Relaxed structures from a DFT study of these cases:
- the reaction Zn* + F* + Htfac(g) → Zn(tfac)* + HF(g) (tfac = trifluoroacetylacetonate) at a top Zn atom (originally bonded to 4 F and 1 O) on fluorinated wurtzite ZnO(10-10), with 11.9 F per nm²
- the reaction Zn(tfac)* + F* → Zn vacancy + ZnF(tfac)(g) (tfac = trifluoroacetylacetonate) at a top Zn atom (originally bonded to 4 F and 1 O) on fluorinated wurtzite ZnO(10-10), with 11.9 F per nm²
- the reaction Zn* + 2 F* → Zn vacancy + ZnF2(g) at a top Zn atom (originally bonded to 4 F and 1 O) on fluorinated wurtzite ZnO(10-10), with 11.9 F per nm²
- the reaction Zn* + 2 F* + Htfac(g) → Zn vacancy + ZnF(tfac)(g) + HF(g) (tfac = trifluoroacetylacetonate) at a top Zn atom (originally bonded to 4 F and 1 O) on fluorinated wurtzite ZnO(10-10), with 11.9 F per nm²
- a top Zn atom (originally bonded to 4 F and 1 O) carrying 1 tfac (the surface has 1 F fewer; tfac = trifluoroacetylacetonate) on fluorinated wurtzite ZnO(10-10), with 11.9 F per nm²

They can include metastable forms and reference structures, such as a clean host or a free molecule. Learned potentials proposed many of the starting structures, and made any amorphous part.

A slab (C5F34H4O50Zn64), relaxed in r2SCAN+rVV10 with the first 72 atoms held:
157
Lattice="12.232 0 0 -5.4269 10.9622 0 0 0 32.5" pbc="T T F"
F 7.604 2.604 6
F 3.189 5.344 6
F -1.225 8.085 6
F 6.592 10.825 6
F 5.708 0.108 6.566
F 1.293 2.848 6.566
F 9.11 5.589 6.566
F 4.696 8.329 6.566
Zn 0.763 1.065 7.164
Zn 8.58 3.806 7.164
Zn 4.166 6.546 7.164
Zn -0.249 9.287 7.164
Zn 6.806 1.475 7.353
Zn 2.391 4.216 7.353
Zn -2.023 6.957 7.353
Zn 5.794 9.697 7.353
O 2.419 0.333 7.753
O 10.237 3.073 7.753
O 5.822 5.814 7.753
O 1.407 8.554 7.753
F 8.484 0.379 7.923
F 4.069 3.119 7.923
F -0.345 5.86 7.923
F 7.472 8.6 7.923
O 11.643 0.29 8.563
Zn 10.093 1.431 8.645
O 7.228 3.031 8.563
Zn 5.678 4.171 8.645
O 2.813 5.771 8.563
Zn 1.264 6.912 8.645
O -1.601 8.512 8.563
Zn -3.151 9.652 8.645
Zn 3.641 1.34 8.679
Zn -0.774 4.081 8.679
Zn 7.043 6.822 8.679
Zn 2.629 9.562 8.679
F 5.519 0.695 8.988
F 1.105 3.436 8.988
F 8.922 6.176 8.988
F 4.507 8.917 8.988
Zn 12.2 0.006 10.413
Zn 7.785 2.747 10.413
Zn 3.371 5.487 10.413
Zn -1.044 8.228 10.413
O 9.46 1.704 10.505
O 5.045 4.444 10.505
O 0.63 7.185 10.505
O -3.784 9.925 10.505
O 3.331 1.725 10.573
O -1.083 4.466 10.573
O 6.734 7.206 10.573
O 2.319 9.947 10.573
Zn 6.114 0.017 10.766
Zn 1.699 2.757 10.766
Zn -2.716 5.498 10.766
Zn 5.102 8.238 10.766
Zn 9.171 0.023 11.44
Zn 10.832 2.724 11.447
Zn 4.756 2.763 11.44
Zn 0.342 5.504 11.44
Zn 6.417 5.465 11.447
Zn -4.073 8.244 11.44
Zn 2.002 8.205 11.447
Zn -2.412 10.946 11.447
O 0.27 1.677 11.48
O 6.446 1.766 11.519
O 8.087 4.417 11.48
O 2.031 4.507 11.519
O -2.384 7.247 11.519
O 3.673 7.158 11.48
O -0.742 9.898 11.48
O 5.433 9.988 11.519
O 2.479 0.299 13.341
O 8.657 0.394 13.306
O 4.242 3.131 13.309
Zn 8.614 4.047 13.339
O 5.886 5.771 13.343
O -0.159 5.869 13.322
Zn 4.197 6.793 13.342
O 1.478 8.511 13.343
O 7.667 8.602 13.312
Zn -0.194 9.558 13.34
Zn 0.8 1.341 13.351
Zn 6.979 1.413 13.379
O 10.31 3.036 13.35
Zn 2.556 4.147 13.382
Zn -1.841 6.893 13.38
Zn 5.992 9.62 13.36
Zn 7.341 6.841 14.038
Zn 2.91 9.6 14.034
Zn 3.906 1.382 14.061
Zn -0.513 4.135 14.094
O 5.548 0.348 14.219
O 1.122 3.086 14.236
O 8.963 5.789 14.184
O 4.544 8.56 14.18
O 11.66 0.335 14.301
O 2.84 5.816 14.336
O -1.529 8.562 14.32
Zn 9.99 1.37 14.416
O 7.268 3.068 14.352
Zn 5.586 4.102 14.418
Zn 1.163 6.855 14.445
Zn -3.213 9.576 14.412
F 3.317 2.049 15.845
F 6.723 7.503 15.815
F 2.303 10.238 15.829
F -1.103 4.828 15.893
Zn 0.067 0.034 16.127
Zn 1.422 2.727 16.144
Zn 9.231 5.446 16.107
Zn 4.856 8.165 16.055
Zn 0.415 10.916 16.109
Zn 7.914 2.796 16.209
Zn 3.459 5.507 16.189
Zn -0.94 8.272 16.207
O -3.799 9.896 16.243
O 9.453 1.633 16.279
O 5.024 4.379 16.267
O 0.642 7.167 16.312
F -2.726 7.343 16.509
F 6.299 1.72 16.895
F 1.825 4.512 16.864
F 5.265 9.936 16.852
O 0.295 1.62 17.077
O 8.037 4.451 17.081
O 3.703 7.157 17.055
O -0.8 9.932 17.073
Zn 9.017 0.057 17.444
Zn 7.992 8.332 17.423
Zn 4.624 2.824 17.472
Zn 6.362 5.186 17.629
Zn 0.084 5.62 17.563
Zn 2.044 7.917 17.566
Zn -2.473 10.685 17.606
Zn 10.855 2.305 17.677
F 3.53 1.467 18.278
F -0.693 3.973 18.313
F 6.931 6.955 18.26
F 2.477 9.679 18.259
O -1.421 6.533 18.602
F 9.86 1.108 18.832
F 5.435 3.96 18.822
F -3.385 9.416 18.795
O 1.34 6.563 18.895
C -1.436 6.681 19.85
H 8.702 6.311 19.958
C 1.011 6.742 20.138
C -2.756 6.824 20.527
H -3.015 7.888 20.543
F 3.007 7.9 20.573
C -0.251 6.769 20.651
F 2.959 5.785 21.043
C 2.23 6.91 21.042
H -2.725 6.465 21.554
H -0.366 6.901 21.716
F 1.907 7.198 22.307

A slab (C5F34H4O50Zn64), relaxed in r2SCAN+rVV10 with the first 72 atoms held:
157
Lattice="12.232 0 0 -5.4269 10.9622 0 0 0 32.5" pbc="T T F"
F 7.604 2.604 6
F 3.189 5.344 6
F -1.225 8.085 6
F 6.592 10.825 6
F 5.708 0.108 6.566
F 1.293 2.848 6.566
F 9.11 5.589 6.566
F 4.696 8.329 6.566
Zn 0.763 1.065 7.164
Zn 8.58 3.806 7.164
Zn 4.166 6.546 7.164
Zn -0.249 9.287 7.164
Zn 6.806 1.475 7.353
Zn 2.391 4.216 7.353
Zn -2.023 6.957 7.353
Zn 5.794 9.697 7.353
O 2.419 0.333 7.753
O 10.237 3.073 7.753
O 5.822 5.814 7.753
O 1.407 8.554 7.753
F 8.484 0.379 7.923
F 4.069 3.119 7.923
F -0.345 5.86 7.923
F 7.472 8.6 7.923
O 11.643 0.29 8.563
Zn 10.093 1.431 8.645
O 7.228 3.031 8.563
Zn 5.678 4.171 8.645
O 2.813 5.771 8.563
Zn 1.264 6.912 8.645
O -1.601 8.512 8.563
Zn -3.151 9.652 8.645
Zn 3.641 1.34 8.679
Zn -0.774 4.081 8.679
Zn 7.043 6.822 8.679
Zn 2.629 9.562 8.679
F 5.519 0.695 8.988
F 1.105 3.436 8.988
F 8.922 6.176 8.988
F 4.507 8.917 8.988
Zn 12.2 0.006 10.413
Zn 7.785 2.747 10.413
Zn 3.371 5.487 10.413
Zn -1.044 8.228 10.413
O 9.46 1.704 10.505
O 5.045 4.444 10.505
O 0.63 7.185 10.505
O -3.784 9.925 10.505
O 3.331 1.725 10.573
O -1.083 4.466 10.573
O 6.734 7.206 10.573
O 2.319 9.947 10.573
Zn 6.114 0.017 10.766
Zn 1.699 2.757 10.766
Zn -2.716 5.498 10.766
Zn 5.102 8.238 10.766
Zn 9.171 0.023 11.44
Zn 10.832 2.724 11.447
Zn 4.756 2.763 11.44
Zn 0.342 5.504 11.44
Zn 6.417 5.465 11.447
Zn -4.073 8.244 11.44
Zn 2.002 8.205 11.447
Zn -2.412 10.946 11.447
O 0.27 1.677 11.48
O 6.446 1.766 11.519
O 8.087 4.417 11.48
O 2.031 4.507 11.519
O -2.384 7.247 11.519
O 3.673 7.158 11.48
O -0.742 9.898 11.48
O 5.433 9.988 11.519
O 2.485 0.282 13.323
O 8.655 0.389 13.312
Zn 0.799 1.309 13.344
O 4.268 3.126 13.321
Zn 8.649 4.067 13.335
O -0.163 5.829 13.348
O 5.883 5.787 13.321
Zn 4.203 6.817 13.347
O 1.46 8.508 13.336
O 7.619 8.64 13.298
Zn -0.215 9.55 13.34
Zn 6.981 1.427 13.377
O 10.339 3.057 13.352
Zn 2.577 4.148 13.383
Zn -1.823 6.869 13.365
Zn 5.935 9.648 13.388
Zn 3.897 1.38 14.05
Zn 7.274 6.901 14.021
Zn -0.398 4.062 14.14
Zn 2.877 9.604 14.057
O 5.555 0.34 14.206
O 1.219 2.992 14.214
O 8.911 5.858 14.176
O 4.519 8.568 14.231
O 7.279 3.098 14.331
O 2.905 5.808 14.343
O -1.633 8.58 14.272
O 11.669 0.338 14.352
Zn 9.999 1.385 14.394
Zn 5.585 4.137 14.419
Zn 1.217 6.817 14.415
Zn -3.301 9.626 14.409
F 6.701 7.528 15.847
F 3.344 1.777 15.896
F -1.342 4.612 15.873
F 2.265 10.199 15.869
F 1.187 4.807 16.038
Zn 9.067 5.474 16.036
Zn 5.805 0.027 16.106
Zn 4.789 8.146 16.122
Zn -1.05 8.41 16.104
Zn 0.095 0.149 16.208
O 9.387 1.649 16.236
Zn 1.603 2.812 16.219
Zn 7.832 2.81 16.194
O 0.54 7.334 16.196
O 5.123 4.463 16.263
Zn 3.413 5.433 16.274
O -3.808 9.914 16.29
F 6.253 1.767 16.906
F -2.532 7.183 16.876
F 5.282 9.945 16.875
O 0.183 1.858 16.988
O 3.503 7.178 17.031
O -0.741 9.937 17.119
O 8.117 4.401 17.178
Zn -0.061 5.709 17.179
Zn 9.052 0.095 17.44
Zn 8.01 8.342 17.445
Zn 10.727 2.529 17.502
F 2.81 3.854 17.505
Zn 1.884 8.081 17.461
Zn 4.557 2.885 17.599
Zn 6.407 5.173 17.622
Zn -2.409 10.673 17.685
F 6.996 6.934 18.272
F 2.545 9.71 18.302
F 3.632 1.368 18.425
O -1.051 4.421 18.411
F 9.895 1.26 18.768
O 0.678 6.721 18.762
F -3.337 9.378 18.825
F 5.581 3.942 18.875
H 8.786 4.024 19.43
C -1.51 4.813 19.558
C -0.012 6.793 19.835
C 9.62 4.017 20.144
F 0.036 9.123 20.056
H 9.923 2.971 20.246
C -1.029 5.947 20.239
C 0.359 7.999 20.707
F 1.68 8.009 20.924
H 9.291 4.404 21.103
H -1.506 6.181 21.178
F -0.262 8 21.888

A slab (C5F34H4O50Zn64), relaxed in r2SCAN+rVV10 with the first 72 atoms held:
157
Lattice="12.232 0 0 -5.4269 10.9622 0 0 0 32.5" pbc="T T F"
F 7.604 2.604 6
F 3.189 5.344 6
F -1.225 8.085 6
F 6.592 10.825 6
F 5.708 0.108 6.566
F 1.293 2.848 6.566
F 9.11 5.589 6.566
F 4.696 8.329 6.566
Zn 0.763 1.065 7.164
Zn 8.58 3.806 7.164
Zn 4.166 6.546 7.164
Zn -0.249 9.287 7.164
Zn 6.806 1.475 7.353
Zn 2.391 4.216 7.353
Zn -2.023 6.957 7.353
Zn 5.794 9.697 7.353
O 2.419 0.333 7.753
O 10.237 3.073 7.753
O 5.822 5.814 7.753
O 1.407 8.554 7.753
F 8.484 0.379 7.923
F 4.069 3.119 7.923
F -0.345 5.86 7.923
F 7.472 8.6 7.923
O 11.643 0.29 8.563
Zn 10.093 1.431 8.645
O 7.228 3.031 8.563
Zn 5.678 4.171 8.645
O 2.813 5.771 8.563
Zn 1.264 6.912 8.645
O -1.601 8.512 8.563
Zn -3.151 9.652 8.645
Zn 3.641 1.34 8.679
Zn -0.774 4.081 8.679
Zn 7.043 6.822 8.679
Zn 2.629 9.562 8.679
F 5.519 0.695 8.988
F 1.105 3.436 8.988
F 8.922 6.176 8.988
F 4.507 8.917 8.988
Zn 12.2 0.006 10.413
Zn 7.785 2.747 10.413
Zn 3.371 5.487 10.413
Zn -1.044 8.228 10.413
O 9.46 1.704 10.505
O 5.045 4.444 10.505
O 0.63 7.185 10.505
O -3.784 9.925 10.505
O 3.331 1.725 10.573
O -1.083 4.466 10.573
O 6.734 7.206 10.573
O 2.319 9.947 10.573
Zn 6.114 0.017 10.766
Zn 1.699 2.757 10.766
Zn -2.716 5.498 10.766
Zn 5.102 8.238 10.766
Zn 9.171 0.023 11.44
Zn 10.832 2.724 11.447
Zn 4.756 2.763 11.44
Zn 0.342 5.504 11.44
Zn 6.417 5.465 11.447
Zn -4.073 8.244 11.44
Zn 2.002 8.205 11.447
Zn -2.412 10.946 11.447
O 0.27 1.677 11.48
O 6.446 1.766 11.519
O 8.087 4.417 11.48
O 2.031 4.507 11.519
O -2.384 7.247 11.519
O 3.673 7.158 11.48
O -0.742 9.898 11.48
O 5.433 9.988 11.519
O 2.479 0.303 13.342
O 8.656 0.387 13.313
O 4.244 3.131 13.309
Zn 8.617 4.047 13.34
O 5.886 5.771 13.341
O -0.164 5.865 13.32
Zn 4.198 6.798 13.344
O 1.477 8.513 13.344
O 7.669 8.61 13.304
Zn -0.196 9.558 13.34
Zn 0.799 1.347 13.353
Zn 6.982 1.413 13.377
O 10.31 3.033 13.352
Zn 2.556 4.145 13.381
Zn -1.84 6.893 13.378
Zn 5.989 9.621 13.362
Zn 7.348 6.841 14.014
Zn 2.912 9.593 14.047
Zn 3.903 1.386 14.064
Zn -0.518 4.135 14.103
O 5.548 0.349 14.221
O 1.121 3.091 14.242
O 8.967 5.791 14.188
O 4.548 8.559 14.188
O 11.665 0.334 14.305
O 2.838 5.816 14.33
O -1.538 8.564 14.319
Zn 9.993 1.366 14.419
O 7.269 3.067 14.351
Zn 5.589 4.103 14.416
Zn 1.161 6.85 14.435
Zn -3.221 9.581 14.412
F 3.315 2.061 15.847
F 6.762 7.545 15.774
F -1.112 4.821 15.903
F 2.293 10.196 15.856
Zn 0.091 0.031 16.126
Zn 9.226 5.447 16.11
Zn 4.898 8.162 16.068
Zn 0.411 10.923 16.105
Zn 1.421 2.747 16.154
Zn 7.91 2.802 16.211
Zn 3.465 5.514 16.18
Zn -0.949 8.279 16.197
O 9.448 1.637 16.281
O 5.022 4.38 16.262
O 0.628 7.164 16.297
O -3.779 9.891 16.255
F -2.703 7.325 16.577
F 6.298 1.723 16.898
F 1.837 4.528 16.884
F 5.281 9.944 16.859
O 3.692 7.175 17.027
O 0.293 1.624 17.067
O 8.016 4.462 17.077
O -0.77 9.92 17.091
Zn 9.038 0.068 17.449
Zn 7.983 8.323 17.441
Zn 4.617 2.825 17.462
Zn 2.038 7.963 17.501
Zn 6.352 5.193 17.645
Zn 0.091 5.648 17.582
Zn -2.452 10.654 17.632
Zn 10.865 2.317 17.68
F 6.768 7.023 18.192
F 3.545 1.451 18.275
F -0.624 3.966 18.311
F 2.543 9.676 18.3
O -1.45 6.435 18.685
F 9.862 1.136 18.841
F 5.386 3.982 18.824
F -3.358 9.371 18.8
O 1.295 6.708 18.883
C -1.344 6.533 19.929
F 8.575 5.991 19.961
C 1.066 6.933 20.141
H 2.558 8.368 20.553
C -2.661 6.428 20.727
C -0.192 6.762 20.695
H 3.062 6.706 20.813
C 2.229 7.399 20.943
F -3.007 7.619 21.235
F -2.519 5.573 21.756
H -0.31 6.875 21.762
H 1.988 7.503 21.998

A slab (C5F34H4O50Zn64), relaxed in r2SCAN+rVV10 with the first 72 atoms held:
157
Lattice="12.232 0 0 -5.4269 10.9622 0 0 0 32.5" pbc="T T F"
F 7.604 2.604 6
F 3.189 5.344 6
F -1.225 8.085 6
F 6.592 10.825 6
F 5.708 0.108 6.566
F 1.293 2.848 6.566
F 9.11 5.589 6.566
F 4.696 8.329 6.566
Zn 0.763 1.065 7.164
Zn 8.58 3.806 7.164
Zn 4.166 6.546 7.164
Zn -0.249 9.287 7.164
Zn 6.806 1.475 7.353
Zn 2.391 4.216 7.353
Zn -2.023 6.957 7.353
Zn 5.794 9.697 7.353
O 2.419 0.333 7.753
O 10.237 3.073 7.753
O 5.822 5.814 7.753
O 1.407 8.554 7.753
F 8.484 0.379 7.923
F 4.069 3.119 7.923
F -0.345 5.86 7.923
F 7.472 8.6 7.923
O 11.643 0.29 8.563
Zn 10.093 1.431 8.645
O 7.228 3.031 8.563
Zn 5.678 4.171 8.645
O 2.813 5.771 8.563
Zn 1.264 6.912 8.645
O -1.601 8.512 8.563
Zn -3.151 9.652 8.645
Zn 3.641 1.34 8.679
Zn -0.774 4.081 8.679
Zn 7.043 6.822 8.679
Zn 2.629 9.562 8.679
F 5.519 0.695 8.988
F 1.105 3.436 8.988
F 8.922 6.176 8.988
F 4.507 8.917 8.988
Zn 12.2 0.006 10.413
Zn 7.785 2.747 10.413
Zn 3.371 5.487 10.413
Zn -1.044 8.228 10.413
O 9.46 1.704 10.505
O 5.045 4.444 10.505
O 0.63 7.185 10.505
O -3.784 9.925 10.505
O 3.331 1.725 10.573
O -1.083 4.466 10.573
O 6.734 7.206 10.573
O 2.319 9.947 10.573
Zn 6.114 0.017 10.766
Zn 1.699 2.757 10.766
Zn -2.716 5.498 10.766
Zn 5.102 8.238 10.766
Zn 9.171 0.023 11.44
Zn 10.832 2.724 11.447
Zn 4.756 2.763 11.44
Zn 0.342 5.504 11.44
Zn 6.417 5.465 11.447
Zn -4.073 8.244 11.44
Zn 2.002 8.205 11.447
Zn -2.412 10.946 11.447
O 0.27 1.677 11.48
O 6.446 1.766 11.519
O 8.087 4.417 11.48
O 2.031 4.507 11.519
O -2.384 7.247 11.519
O 3.673 7.158 11.48
O -0.742 9.898 11.48
O 5.433 9.988 11.519
O 2.479 0.293 13.337
O 8.655 0.396 13.302
Zn 0.8 1.329 13.343
O 10.309 3.042 13.347
O 4.241 3.134 13.307
Zn 8.613 4.049 13.338
O 5.891 5.776 13.345
O -0.161 5.862 13.332
Zn 4.198 6.798 13.345
O 1.474 8.513 13.34
O 7.669 8.602 13.31
Zn -0.209 9.547 13.347
Zn 6.977 1.413 13.376
Zn 2.557 4.154 13.381
Zn -1.834 6.902 13.382
Zn 5.997 9.625 13.364
Zn 3.907 1.379 14.045
Zn 7.348 6.843 14.042
Zn 2.901 9.604 14.035
Zn -0.512 4.13 14.104
O 5.547 0.345 14.206
O 1.125 3.077 14.216
O 8.976 5.788 14.195
O 4.539 8.57 14.173
O 11.661 0.34 14.31
O 7.258 3.075 14.343
O 2.845 5.817 14.341
O -1.533 8.555 14.349
Zn 9.991 1.372 14.4
Zn 5.575 4.11 14.419
Zn 1.167 6.862 14.447
Zn -3.212 9.576 14.42
F 3.321 2.032 15.835
F 6.721 7.516 15.809
F 2.294 10.279 15.821
F -1.096 4.697 15.966
Zn 4.852 8.177 16.048
Zn 1.436 2.69 16.106
Zn 9.236 5.433 16.103
Zn 0.393 10.917 16.097
Zn 0.059 0.062 16.151
Zn 7.884 2.797 16.195
Zn 3.462 5.508 16.201
O -3.819 9.91 16.233
O 9.44 1.649 16.256
O 5.028 4.374 16.274
O 0.632 7.171 16.297
Zn -0.957 8.267 16.269
F -2.746 7.319 16.568
F 1.813 4.477 16.835
F 5.256 9.954 16.848
F 6.288 1.718 16.894
O 3.714 7.16 17.045
O 0.243 1.682 17.078
O 8.061 4.433 17.099
O -0.84 9.965 17.059
Zn 8.992 0.053 17.414
Zn 7.954 8.352 17.428
Zn 4.616 2.82 17.477
Zn 0.16 5.628 17.541
Zn 10.789 2.371 17.615
Zn 6.38 5.174 17.644
Zn 2.047 7.862 17.64
Zn -2.498 10.685 17.64
F 3.474 1.5 18.279
F 6.931 6.943 18.254
F 2.494 9.653 18.251
O -0.85 4.068 18.528
O -1.202 6.797 18.564
F 9.796 1.149 18.795
F 5.456 3.934 18.826
F 1.462 6.434 18.798
F -3.553 9.524 18.79
C -0.88 4.168 19.836
C -1.189 6.607 19.805
F -1.027 8.962 20.038
H 0.086 2.325 20.23
H 10.582 2.298 20.486
C -1.019 5.39 20.474
C -0.753 2.91 20.617
C -1.41 7.858 20.679
F -2.708 7.97 20.994
H -0.996 5.403 21.553
H -0.609 3.106 21.676
F -0.717 7.783 21.826

A molecule (C5F4H4O2Zn), relaxed in r2SCAN+rVV10:
16
C5F4H4O2Zn
Zn -1.821 1.538 -0.99
F -3.057 2.59 -1.643
O -0.988 -0.042 -1.669
C -0.099 -0.657 -1
C 0.428 -1.896 -1.739
F -0.578 -2.745 -1.986
F 0.964 -1.537 -2.913
F 1.364 -2.558 -1.045
C 0.417 -0.349 0.247
C 0.017 0.761 1.017
C 0.65 1.005 2.349
O -0.864 1.609 0.664
H 1.175 -1 0.653
H -0.131 1.105 3.103
H 1.18 1.959 2.317
H 1.342 0.217 2.634
